Relaxed structures from a DFT study of interstitial O in amorphous In-Ga-Zn oxide (In:Ga:Zn = 2:3:1)

They can include metastable forms and reference structures, such as a clean host or a free molecule. Learned potentials proposed many of the starting structures, and made any amorphous part.

A periodic cell (Ga36In24O103Zn12), relaxed in r2SCAN:
175
Lattice="12.9499 0 0 0 12.9499 0 0 0 12.9499" pbc="T T T"
O 7.807 6.295 0.013
O 0.249 6.943 0.121
In 11.617 3.203 0.152
Ga 0.285 12.852 0.26
Zn 9.999 10.338 0.418
O 0.248 1.885 0.534
O 6.3 8.773 0.593
O 4.985 0.746 0.716
Zn 9.458 5.519 0.695
O 1.135 11.088 0.652
O 6.742 11.377 0.925
In 6.482 5.152 1.258
O 10.1 2.031 1.445
O 3.076 5.545 1.428
O 9.536 11.96 1.482
O 2.628 2.498 1.569
Ga 8.331 2.49 1.555
In 12.366 8.503 1.587
O 5.462 3.35 1.72
In 3.066 0.297 1.754
O 12.477 4.323 1.79
O 10.254 6.745 1.847
O 1.972 11.348 1.83
O 12.219 12.628 1.815
In 1.063 5.817 1.882
O 1.836 8.385 1.861
Ga 7.817 12.449 1.895
In 3.903 7.745 2.081
Ga 6.591 9.836 2.111
O 8.245 4.259 2.155
O 10.244 9.504 2.222
Ga 10.905 0.795 2.532
O 7.442 1.159 2.477
In 0.732 2.573 2.607
O 5.6 6.498 2.55
Zn 5.543 1.343 2.727
In 3.692 3.975 2.769
O 4.904 9.585 2.814
Ga 9.493 7.998 2.975
O 7.7 8.461 2.989
O 12.845 6.991 3.073
O 4.453 12.574 3.132
Zn 11.366 5.774 3.222
Ga 9.643 11.018 3.233
O 12.88 9.703 3.3
In 0.53 11.797 3.337
O 1.638 0.712 3.359
O 7.671 11.192 3.352
O 12.009 1.917 3.558
O 1.644 4.261 3.626
Ga 1.638 8.853 3.795
Ga 4.103 10.917 3.837
Ga 6.689 7.162 3.867
O 10.246 12.683 3.922
Ga 8.488 4.262 4.048
O 4.407 2.217 4.057
O 3.09 7.694 4.065
O 2.323 10.633 4.338
O 9.243 2.479 4.356
O 8.063 6.084 4.446
O 10.258 4.886 4.546
O 10.558 7.54 4.461
O 4.433 4.827 4.617
Zn 2.898 1.221 4.769
O 10.04 10.177 4.795
O 7.049 3.476 5.018
In 11.167 3.027 5.055
In 11.823 9.146 5.115
Zn 6.923 11.708 5.159
Ga 5.244 3.331 5.294
O 5.791 7.711 5.347
O 12.581 11.644 5.281
O 5.069 11.066 5.389
Ga 1.421 4.375 5.494
In 3.971 6.584 5.601
O 0.848 8.772 5.644
Ga 10.992 12.604 5.634
Ga 8.062 2.004 5.688
Ga 9.512 6.554 5.661
O 6.955 0.572 5.827
O 2.306 2.874 6.028
O 12.572 4.303 6
O 1.967 6.014 6.142
O 2.368 0.212 6.286
O 11.228 1.352 6.288
O 8.685 8.162 6.339
In 1.412 11.337 6.364
Ga 9.407 9.979 6.516
O 7.582 10.41 6.545
Ga 6.874 8.47 6.649
Ga 1.094 7.463 6.9
O 10.061 11.777 7
O 5.273 2.786 7.051
Ga 4.435 10.755 7.057
O 11.131 9.374 7.211
O 8.793 2.507 7.336
Ga 1.946 1.689 7.377
O 9.827 5.943 7.367
O 2.773 10.23 7.414
Zn 5.865 0.865 7.452
O 12.331 6.979 7.454
O 4.439 5.97 7.601
Ga 12.205 5.119 7.66
O 5.503 9.329 7.684
O 6.978 7.246 8.136
O 5.222 12.079 8.129
In 10.77 1.917 8.223
Ga 4.996 4.243 8.207
Zn 6.77 10.835 8.276
O 0.538 11.624 8.292
O 0.358 1.783 8.363
O 2.089 7.78 8.403
Ga 8.728 6.897 8.524
In 11.485 11.161 8.461
O 0.817 4.843 8.623
O 11.313 3.87 8.726
O 2.994 1.145 8.825
Ga 11.52 8.02 8.836
Ga 7.753 2.731 8.864
O 7.083 1.008 9.049
In 5.119 7.727 9.045
O 3.417 3.882 9.055
In 2.577 5.828 9.073
O 6.543 4.093 9.207
O 9.66 8.426 9.219
O 11.168 0.214 9.27
In 2.09 9.739 9.389
O 12.532 9.418 9.551
O 8.043 10.991 9.62
In 1.052 0.212 9.701
Zn 0.309 3.342 9.733
Zn 4.32 12.745 9.865
O 9.155 2.881 10.043
O 8.648 5.889 10.087
O 4.018 9.149 10.081
Ga 3.255 2.472 10.193
O 11.655 6.626 10.201
O 2.593 11.772 10.224
O 4.569 6.089 10.262
Ga 7.48 12.66 10.317
In 10.378 4.772 10.419
Ga 9.188 9.78 10.396
O 10.666 10.911 10.62
O 4.73 1.591 10.83
O 1.434 2.086 10.83
In 6.692 5.642 10.752
O 6.522 7.889 10.957
O 5.901 12.084 11.048
Ga 10.773 12.866 11.034
O 1.869 6.146 11.062
Ga 12.47 10.151 11.32
O 8.874 0.201 11.38
O 12.413 4.313 11.4
Ga 0.059 6.094 11.38
O 1.353 9.589 11.439
O 12.641 12.231 11.518
Ga 9.107 2.101 11.725
O 10.924 1.627 11.797
In 4.898 9.089 11.93
O 3.252 3.457 12.035
O 8.88 9.29 12.136
Zn 2.449 11.261 12.086
In 3.595 5.584 12.172
O 5.643 4.732 12.328
O 9.849 4.142 12.42
Ga 7.594 8.045 12.479
In 5.321 2.57 12.585
Ga 1.953 2.255 12.678
O 2.154 0.354 12.8
O 7.598 2.407 12.785
Zn 1.808 8.249 12.754
O 4.144 10.81 12.844
Ga 5.42 12.111 12.809
O 3.703 7.651 12.88
O 11.726 9.601 12.886

A periodic cell (Ga36In24O103Zn12), relaxed in HSE06:
175
Lattice="12.9499 0 0 0 12.9499 0 0 0 12.9499" pbc="T T T"
O 7.785 6.279 0.014
In 11.633 3.182 0.12
O 0.261 6.94 0.104
Ga 0.283 12.838 0.257
Zn 10.011 10.297 0.424
O 0.252 1.854 0.511
O 6.323 8.786 0.574
O 4.971 0.744 0.717
Zn 9.428 5.487 0.697
O 1.14 11.089 0.668
O 6.724 11.382 0.955
In 6.466 5.148 1.265
O 10.1 2.016 1.44
O 3.045 5.544 1.435
O 9.532 11.932 1.481
O 2.621 2.484 1.566
Ga 8.335 2.476 1.552
In 12.469 8.562 1.582
O 5.434 3.363 1.711
O 12.535 4.266 1.715
In 3.055 0.297 1.76
In 1.026 5.786 1.846
O 1.95 11.361 1.823
O 12.233 12.632 1.827
O 10.18 6.696 1.885
O 1.83 8.418 1.863
Ga 7.827 12.434 1.91
In 3.876 7.733 2.093
Ga 6.58 9.828 2.107
O 8.216 4.238 2.159
O 10.263 9.495 2.23
Ga 10.921 0.804 2.536
O 7.435 1.148 2.456
O 5.599 6.513 2.536
In 0.726 2.565 2.583
Zn 5.535 1.332 2.719
In 3.67 3.969 2.762
O 4.893 9.58 2.805
O 12.837 6.992 3.017
Ga 9.486 8.005 2.965
O 7.693 8.469 2.989
O 4.437 12.567 3.121
Ga 9.659 11.018 3.229
Zn 11.325 5.868 3.294
O 12.891 9.715 3.328
In 0.537 11.805 3.349
O 1.633 0.717 3.358
O 7.689 11.192 3.365
O 12.008 1.943 3.552
O 1.634 4.238 3.622
Ga 1.651 8.87 3.82
Ga 4.103 10.915 3.836
Ga 6.685 7.167 3.862
O 10.267 12.684 3.917
O 4.406 2.223 4.05
Ga 8.487 4.266 4.046
O 3.09 7.697 4.071
O 9.241 2.491 4.369
O 8.05 6.082 4.442
O 2.327 10.637 4.354
O 10.545 7.544 4.468
O 4.421 4.825 4.603
O 10.249 4.885 4.566
Zn 2.876 1.251 4.77
O 10.075 10.194 4.794
In 11.166 3.036 5.05
O 7.048 3.482 5.015
In 11.823 9.134 5.122
Zn 6.925 11.713 5.167
Ga 5.245 3.337 5.28
O 5.786 7.698 5.347
O 12.611 11.686 5.288
O 5.066 11.063 5.388
Ga 1.424 4.372 5.482
In 3.971 6.572 5.595
O 0.832 8.733 5.637
Ga 11.006 12.616 5.631
Ga 8.057 2.02 5.693
Ga 9.47 6.573 5.671
O 6.962 0.583 5.829
O 2.305 2.882 6.037
O 12.58 4.297 6
O 1.971 6.009 6.137
O 2.384 0.232 6.298
O 11.211 1.37 6.287
O 8.658 8.195 6.281
In 1.415 11.383 6.389
Ga 9.409 9.986 6.499
Ga 6.864 8.484 6.64
O 7.587 10.425 6.561
Ga 1.091 7.447 6.906
O 5.272 2.807 7.04
O 10.085 11.772 6.99
Ga 4.434 10.757 7.055
O 11.122 9.368 7.209
O 8.777 2.507 7.347
Zn 5.873 0.868 7.449
Ga 1.966 1.702 7.389
O 9.778 5.974 7.371
O 2.764 10.257 7.423
O 12.335 6.958 7.476
O 4.441 5.978 7.599
Ga 12.245 5.097 7.669
O 5.493 9.329 7.681
O 6.985 7.281 8.136
O 5.222 12.078 8.126
In 10.739 1.923 8.214
Ga 4.996 4.251 8.201
Zn 6.766 10.832 8.285
O 0.521 11.647 8.297
O 0.383 1.773 8.375
O 2.086 7.775 8.405
In 11.485 11.161 8.458
O 0.839 4.836 8.641
Ga 8.712 6.895 8.559
O 11.307 3.869 8.712
O 3.015 1.157 8.833
Ga 11.513 8.014 8.842
Ga 7.742 2.738 8.875
In 5.137 7.72 9.046
O 7.077 1.016 9.057
O 3.43 3.895 9.068
In 2.589 5.834 9.087
O 11.13 0.222 9.248
O 6.54 4.104 9.204
O 9.657 8.422 9.228
In 2.129 9.728 9.395
O 12.515 9.42 9.55
O 8.022 10.986 9.646
In 1.087 0.21 9.694
Zn 0.315 3.322 9.736
Zn 4.335 12.755 9.873
O 9.148 2.892 10.044
O 8.636 5.875 10.105
O 4.035 9.123 10.091
Ga 3.266 2.483 10.201
O 11.65 6.616 10.205
O 2.603 11.765 10.216
O 4.568 6.095 10.267
Ga 7.482 12.668 10.323
In 10.378 4.769 10.41
Ga 9.193 9.786 10.396
O 10.665 10.919 10.611
O 4.736 1.613 10.845
O 1.457 2.068 10.83
In 6.68 5.629 10.767
O 6.52 7.866 10.963
Ga 10.772 12.873 11.013
O 1.876 6.153 11.069
O 5.908 12.116 11.067
Ga 12.478 10.158 11.309
O 8.879 0.214 11.369
O 12.419 4.304 11.378
Ga 0.06 6.081 11.371
O 1.363 9.589 11.423
O 12.64 12.225 11.513
Ga 9.111 2.108 11.722
O 10.922 1.625 11.785
In 4.903 9.062 11.941
O 3.242 3.458 12.045
O 8.895 9.263 12.126
Zn 2.452 11.257 12.086
In 3.594 5.571 12.177
O 5.632 4.728 12.334
O 9.874 4.136 12.409
Ga 7.603 8.029 12.471
In 5.318 2.567 12.598
Ga 1.96 2.231 12.675
Zn 1.824 8.208 12.708
O 2.16 0.335 12.807
O 7.605 2.416 12.784
O 4.157 10.794 12.816
Ga 5.418 12.107 12.821
O 3.714 7.632 12.895
O 11.756 9.6 12.885

A periodic cell (Ga36In24O103Zn12, charge -1, net moment 1 μB), relaxed in r2SCAN:
175
Lattice="12.9499 0 0 0 12.9499 0 0 0 12.9499" pbc="T T T"
O 11.705 9.543 0
O 4.015 10.867 0.008
In 11.666 3.212 0.184
O 7.855 6.357 0.156
O 0.255 6.866 0.171
Ga 0.278 12.827 0.38
Zn 10.004 10.347 0.472
O 0.259 1.812 0.576
O 6.289 8.829 0.658
O 4.773 0.728 0.838
Zn 9.557 5.665 0.779
O 6.536 11.402 1.036
Ga 7.769 12.725 1.106
O 1.413 11.521 1.24
In 6.504 5.156 1.283
O 10.1 2.049 1.448
O 9.389 11.983 1.371
O 3.114 5.491 1.452
O 2.611 2.44 1.588
In 12.257 8.3 1.58
In 2.922 0.097 1.674
Ga 8.366 2.564 1.676
O 5.506 3.333 1.703
O 12.561 4.235 1.797
O 12.027 12.567 1.815
In 1.1 5.69 1.926
O 10.416 6.907 1.928
O 1.859 8.366 1.873
In 3.907 7.689 2.123
Ga 6.572 9.911 2.214
O 7.447 1.118 2.346
O 8.265 4.323 2.26
O 10.092 9.647 2.299
Ga 10.85 0.811 2.567
O 5.595 6.451 2.616
Zn 5.545 1.177 2.703
In 0.762 2.484 2.656
In 3.722 3.874 2.78
O 4.87 9.52 2.857
Ga 9.474 8.113 3.05
O 7.672 8.386 3.004
In 0.468 11.611 3.147
O 0.041 6.919 3.181
O 12.776 9.556 3.239
Ga 9.35 11.148 3.23
O 1.569 0.55 3.31
O 4.22 12.519 3.251
Zn 11.404 5.941 3.517
O 7.5 11.074 3.467
O 11.989 1.912 3.568
O 1.674 4.198 3.653
Ga 1.517 8.649 3.779
Ga 6.668 7.149 3.932
Ga 4.028 10.788 3.88
O 10.085 12.75 3.926
O 4.463 2.118 4.046
O 3.062 7.618 4.098
Ga 8.451 4.282 4.164
O 2.203 10.54 4.201
O 9.219 2.508 4.403
O 10.534 7.601 4.533
Zn 3.099 0.81 4.582
O 4.44 4.752 4.634
O 10.251 4.914 4.64
O 8.019 6.075 4.584
O 9.959 10.32 4.835
In 11.169 3.025 5.061
O 7.027 3.445 5.123
In 11.766 9.299 5.135
O 12.52 11.557 5.181
Zn 6.846 11.683 5.197
Ga 5.198 3.236 5.341
O 5.761 7.714 5.411
O 4.978 11.02 5.431
Ga 1.471 4.341 5.519
In 3.973 6.515 5.626
O 0.781 8.747 5.641
Ga 10.932 12.539 5.583
Ga 9.453 6.62 5.75
Ga 8.062 1.971 5.753
O 6.951 0.54 5.908
O 12.604 4.273 6.013
O 2.469 2.947 6.081
O 2.385 0.17 6.21
O 11.238 1.296 6.237
O 1.951 6.009 6.165
O 8.628 8.234 6.338
In 1.388 11.297 6.266
Ga 9.347 10.038 6.557
Ga 6.827 8.507 6.721
O 7.523 10.453 6.679
Ga 1.079 7.463 6.913
O 5.269 2.72 7.108
Ga 4.39 10.736 7.119
O 10.065 11.82 7.071
O 11.095 9.386 7.243
Ga 2.035 1.678 7.285
O 8.842 2.404 7.412
O 9.773 5.994 7.437
O 2.716 10.213 7.414
O 12.319 6.962 7.487
Zn 5.897 0.845 7.563
O 4.444 5.913 7.624
Ga 12.255 5.098 7.675
O 5.461 9.338 7.781
O 0.416 1.847 8.235
In 10.929 1.872 8.183
Ga 5.014 4.198 8.231
O 6.975 7.293 8.216
O 0.514 11.63 8.166
O 5.172 12.074 8.163
O 2.083 7.766 8.418
Zn 6.735 10.881 8.424
In 11.504 11.139 8.472
Ga 8.714 6.928 8.625
O 11.328 3.863 8.73
O 0.846 4.865 8.656
O 2.985 1.098 8.803
Ga 7.798 2.681 8.935
Ga 11.538 8.012 8.879
O 3.452 3.854 9.12
In 2.625 5.818 9.081
O 7.053 1 9.214
O 6.581 4.071 9.212
In 5.131 7.77 9.171
O 11.495 0.247 9.341
O 9.683 8.441 9.275
In 2.033 9.712 9.427
In 1.002 0.232 9.582
O 12.639 9.375 9.594
Zn 0.343 3.348 9.726
O 7.987 11.018 9.787
Zn 4.211 12.653 9.877
O 9.166 2.955 10.125
Ga 3.239 2.413 10.201
O 8.656 5.916 10.177
O 11.671 6.63 10.248
O 3.946 9.14 10.188
O 2.45 11.728 10.218
O 4.582 6.069 10.279
Ga 9.186 9.807 10.441
In 10.4 4.778 10.461
O 10.726 10.871 10.559
Ga 7.381 12.696 10.588
O 1.406 2.078 10.793
In 6.693 5.613 10.764
O 4.66 1.489 10.901
O 6.485 7.876 11.038
O 5.724 11.835 11.001
O 1.9 6.172 11.081
Ga 10.927 12.87 11.065
O 9.091 0.2 11.212
O 12.463 4.294 11.396
Ga 0.094 6.066 11.395
Ga 12.451 10.122 11.388
O 1.331 9.639 11.624
Ga 9.205 2.04 11.72
O 12.608 12.128 11.694
O 11.026 1.681 11.8
In 4.866 9.181 12.035
O 3.243 3.436 12.052
In 3.617 5.564 12.198
O 8.884 9.292 12.174
Zn 2.325 11.298 12.166
O 5.675 4.7 12.342
O 6.982 0.513 12.457
O 9.964 4.298 12.516
Ga 7.566 8.078 12.547
O 2.171 0.361 12.643
In 5.279 2.499 12.637
Ga 1.944 2.221 12.677
O 7.771 2.591 12.804
Zn 1.822 8.208 12.819
Ga 5.315 12.175 12.794
O 3.731 7.629 12.916

A periodic cell (Ga36In24O103Zn12, charge -1, net moment 1 μB), relaxed in HSE06:
175
Lattice="12.9499 0 0 0 12.9499 0 0 0 12.9499" pbc="T T T"
O 11.708 9.519 -0.001
In 11.66 3.198 0.171
O 7.854 6.376 0.201
O 0.266 6.865 0.177
Ga 0.271 12.816 0.392
Zn 9.997 10.317 0.476
O 0.257 1.796 0.557
O 6.305 8.861 0.643
O 4.774 0.725 0.822
Zn 9.567 5.701 0.774
O 6.521 11.421 1.054
Ga 7.771 12.72 1.156
In 6.501 5.156 1.281
O 1.419 11.532 1.251
O 9.386 11.965 1.377
O 10.102 2.046 1.467
O 3.098 5.487 1.456
O 2.608 2.429 1.58
In 12.257 8.296 1.587
In 2.915 0.109 1.668
Ga 8.368 2.555 1.679
O 5.474 3.355 1.683
O 12.608 4.202 1.746
O 12.039 12.57 1.84
In 1.091 5.676 1.914
O 10.423 6.93 1.944
O 1.873 8.377 1.89
In 3.899 7.682 2.142
Ga 6.568 9.916 2.217
O 8.233 4.302 2.272
O 10.094 9.648 2.308
O 7.441 1.127 2.37
Ga 10.867 0.82 2.583
In 0.762 2.481 2.634
O 5.602 6.464 2.601
Zn 5.533 1.172 2.69
In 3.705 3.872 2.775
O 4.864 9.524 2.853
O 7.67 8.394 3.014
Ga 9.471 8.126 3.064
In 0.479 11.601 3.148
O 0.048 6.909 3.161
O 12.779 9.549 3.242
Ga 9.361 11.152 3.229
O 4.2 12.517 3.238
O 1.563 0.553 3.298
Zn 11.395 5.982 3.545
O 7.51 11.079 3.462
O 11.996 1.939 3.564
O 1.666 4.184 3.647
Ga 1.517 8.643 3.789
Ga 6.67 7.148 3.927
Ga 4.02 10.789 3.876
O 10.101 12.749 3.929
O 4.465 2.124 4.036
O 3.069 7.62 4.11
Ga 8.456 4.281 4.167
O 2.2 10.536 4.215
O 9.226 2.518 4.431
O 10.527 7.612 4.548
Zn 3.086 0.823 4.567
O 4.442 4.75 4.616
O 10.256 4.913 4.633
O 8.025 6.076 4.574
O 9.971 10.322 4.832
In 11.173 3.034 5.055
O 7.041 3.452 5.142
In 11.771 9.309 5.14
O 12.535 11.556 5.177
Zn 6.846 11.686 5.199
Ga 5.213 3.241 5.321
O 5.765 7.689 5.413
O 4.968 11.025 5.426
Ga 1.461 4.341 5.509
In 3.972 6.499 5.621
O 0.764 8.713 5.633
Ga 10.949 12.54 5.581
Ga 8.075 1.982 5.777
Ga 9.434 6.63 5.756
O 6.969 0.548 5.913
O 12.599 4.27 6.022
O 2.454 2.952 6.072
O 2.38 0.182 6.202
O 11.254 1.302 6.223
O 1.946 6.006 6.153
O 8.617 8.243 6.328
In 1.392 11.32 6.272
Ga 9.352 10.038 6.547
Ga 6.821 8.505 6.717
O 7.529 10.451 6.674
Ga 1.072 7.448 6.917
O 5.254 2.726 7.086
Ga 4.386 10.735 7.114
O 10.086 11.818 7.063
O 11.092 9.393 7.239
Ga 2.039 1.687 7.274
O 8.867 2.392 7.433
O 9.744 5.999 7.434
O 2.706 10.235 7.424
O 12.321 6.947 7.522
Zn 5.901 0.85 7.554
O 4.438 5.906 7.612
Ga 12.272 5.082 7.691
O 5.452 9.333 7.77
O 0.494 11.651 8.145
O 0.423 1.85 8.228
In 10.987 1.868 8.162
Ga 5.01 4.196 8.211
O 6.979 7.32 8.229
O 5.171 12.071 8.154
O 2.081 7.76 8.417
Zn 6.732 10.876 8.409
In 11.507 11.132 8.467
Ga 8.711 6.926 8.638
O 11.325 3.858 8.742
O 0.866 4.854 8.657
O 2.986 1.108 8.791
Ga 7.812 2.689 8.939
Ga 11.551 7.997 8.914
O 3.467 3.864 9.131
In 2.632 5.819 9.088
O 7.047 1.018 9.209
O 6.582 4.079 9.182
In 5.143 7.779 9.178
O 11.518 0.256 9.341
O 9.699 8.426 9.285
In 2.05 9.696 9.434
In 1.023 0.232 9.546
O 12.649 9.371 9.602
Zn 0.351 3.349 9.742
O 7.97 10.995 9.785
Zn 4.219 12.655 9.879
Ga 3.241 2.415 10.192
O 9.129 2.994 10.168
O 8.641 5.914 10.186
O 3.955 9.13 10.195
O 2.441 11.725 10.195
O 4.575 6.083 10.273
O 11.675 6.614 10.274
Ga 9.193 9.807 10.43
In 10.39 4.776 10.478
O 10.731 10.869 10.534
Ga 7.384 12.693 10.56
In 6.674 5.598 10.739
O 1.422 2.06 10.78
O 4.655 1.51 10.912
O 5.742 11.882 11.011
O 9.095 0.197 11.139
O 1.903 6.153 11.083
O 6.47 7.852 11.053
Ga 10.933 12.869 11.051
O 12.476 4.277 11.396
Ga 0.1 6.047 11.412
Ga 12.455 10.12 11.395
O 1.337 9.64 11.626
Ga 9.178 2.006 11.709
O 12.58 12.108 11.725
O 10.992 1.663 11.822
In 4.857 9.152 12.048
O 3.227 3.443 12.06
Zn 2.329 11.307 12.15
In 3.614 5.567 12.199
O 8.887 9.279 12.156
O 5.675 4.714 12.336
O 7.058 0.533 12.498
O 10.006 4.339 12.531
Ga 7.564 8.074 12.542
O 2.171 0.351 12.644
In 5.229 2.519 12.648
Ga 1.937 2.207 12.665
O 7.768 2.555 12.815
Zn 1.822 8.217 12.841
Ga 5.318 12.168 12.794
O 3.731 7.617 12.935
O 4.024 10.857 12.918

A periodic cell (Ga36In24O103Zn12, charge -2), relaxed in r2SCAN:
175
Lattice="12.9499 0 0 0 12.9499 0 0 0 12.9499" pbc="T T T"
O 11.694 9.54 0
O 7.859 6.379 0.134
O 3.995 10.914 0.056
In 11.671 3.225 0.167
O 0.263 6.837 0.161
Ga 0.271 12.84 0.389
Zn 10.006 10.369 0.488
O 0.262 1.82 0.559
O 6.274 8.851 0.65
Zn 9.588 5.752 0.745
O 4.782 0.741 0.845
O 6.506 11.404 1.109
Ga 7.75 12.73 1.05
O 1.381 11.512 1.238
In 6.534 5.154 1.281
O 3.117 5.501 1.449
O 9.375 12.007 1.376
O 10.129 2.117 1.488
O 2.603 2.447 1.587
Ga 8.375 2.617 1.596
In 12.307 8.303 1.563
In 2.952 0.046 1.652
O 5.533 3.332 1.703
O 12.57 4.221 1.805
O 12.016 12.603 1.834
In 1.103 5.67 1.929
O 10.443 6.956 1.933
O 1.838 8.368 1.853
In 3.905 7.684 2.103
Ga 6.569 9.914 2.233
O 7.471 1.157 2.279
O 8.286 4.354 2.272
O 10.082 9.693 2.314
Ga 10.84 0.849 2.594
O 5.605 6.452 2.604
Zn 5.57 1.23 2.665
In 0.76 2.467 2.652
In 3.734 3.864 2.751
O 4.867 9.492 2.867
O 7.682 8.372 2.991
Ga 9.492 8.152 3.057
In 0.455 11.618 3.146
O 0.059 6.915 3.184
O 12.766 9.561 3.243
Ga 9.334 11.182 3.244
O 1.585 0.536 3.291
O 4.223 12.493 3.255
Zn 11.409 5.955 3.518
O 7.5 11.047 3.518
O 12.009 1.899 3.629
O 1.686 4.179 3.654
Ga 1.504 8.638 3.773
Ga 6.677 7.14 3.926
Ga 4.018 10.764 3.874
O 4.465 2.111 4.032
O 10.076 12.777 3.951
O 3.057 7.616 4.081
Ga 8.456 4.276 4.162
O 2.19 10.535 4.204
Zn 3.13 0.77 4.548
O 9.227 2.522 4.459
O 10.539 7.613 4.538
O 4.436 4.76 4.612
O 10.266 4.923 4.643
O 8.012 6.061 4.608
O 9.954 10.329 4.845
In 11.179 3.033 5.108
O 6.991 3.43 5.069
In 11.762 9.321 5.145
O 12.511 11.592 5.188
Zn 6.823 11.668 5.221
Ga 5.159 3.238 5.343
O 5.768 7.709 5.406
O 4.968 10.972 5.427
Ga 1.507 4.334 5.516
In 3.978 6.518 5.614
O 0.767 8.734 5.63
Ga 10.929 12.587 5.612
Ga 8.005 1.974 5.739
Ga 9.455 6.621 5.745
O 6.917 0.529 5.909
O 12.64 4.278 6.011
O 2.569 2.997 6.109
O 2.434 0.189 6.206
O 1.959 6.015 6.153
O 11.189 1.331 6.328
O 8.63 8.235 6.337
In 1.389 11.341 6.263
Ga 9.337 10.047 6.562
Ga 6.826 8.501 6.726
O 7.511 10.441 6.71
Ga 1.073 7.458 6.904
O 5.301 2.73 7.115
Ga 4.371 10.703 7.112
O 10.046 11.837 7.077
Ga 2.148 1.703 7.3
O 11.087 9.405 7.256
O 8.726 2.407 7.421
O 9.772 5.986 7.428
O 2.685 10.216 7.41
O 12.312 6.961 7.482
Zn 5.865 0.826 7.572
O 4.445 5.902 7.614
Ga 12.272 5.092 7.671
O 5.439 9.309 7.783
O 0.492 11.656 8.145
O 5.158 12.044 8.131
O 0.53 1.856 8.216
Ga 5.006 4.199 8.245
O 6.98 7.288 8.217
In 10.702 1.891 8.265
O 2.075 7.76 8.408
Zn 6.702 10.863 8.458
In 11.491 11.169 8.476
Ga 8.719 6.914 8.622
O 11.329 3.854 8.703
O 0.851 4.882 8.666
O 3.09 1.088 8.813
Ga 11.55 8.012 8.886
Ga 7.713 2.641 8.97
O 3.439 3.838 9.118
In 2.638 5.82 9.084
O 7.015 0.943 9.237
In 5.144 7.765 9.196
O 11.49 0.297 9.348
O 6.545 4.047 9.271
O 9.694 8.416 9.291
In 2.014 9.695 9.427
In 1.028 0.25 9.547
O 12.648 9.379 9.595
Zn 0.394 3.308 9.682
O 7.978 10.985 9.8
Zn 4.21 12.606 9.874
O 9.195 2.876 10.059
O 8.66 5.87 10.15
Ga 3.293 2.405 10.24
O 11.693 6.62 10.243
O 3.908 9.101 10.199
O 2.415 11.713 10.206
O 4.597 6.049 10.269
In 10.43 4.768 10.441
Ga 9.195 9.795 10.445
O 10.729 10.872 10.541
Ga 7.312 12.624 10.641
O 1.448 2.046 10.788
In 6.713 5.617 10.8
O 4.712 1.47 10.93
O 5.632 11.664 10.943
O 6.493 7.887 11.026
O 1.922 6.207 11.084
Ga 10.915 12.895 11.071
O 9.072 0.183 11.182
O 12.53 4.251 11.356
Ga 0.116 6.031 11.381
Ga 12.446 10.135 11.394
O 1.321 9.638 11.635
Ga 9.12 2.01 11.709
O 12.573 12.135 11.717
O 10.955 1.696 11.832
O 3.259 3.433 12.037
In 4.861 9.257 12.025
In 3.635 5.549 12.197
O 8.891 9.301 12.185
Zn 2.319 11.3 12.159
O 6.931 0.372 12.412
O 5.671 4.719 12.358
O 10.081 4.433 12.494
Ga 7.551 8.104 12.547
In 5.478 2.442 12.622
O 2.167 0.35 12.652
Ga 1.976 2.218 12.682
O 7.8 2.792 12.766
Zn 1.841 8.168 12.775
Ga 5.357 12.182 12.763
O 3.754 7.643 12.901
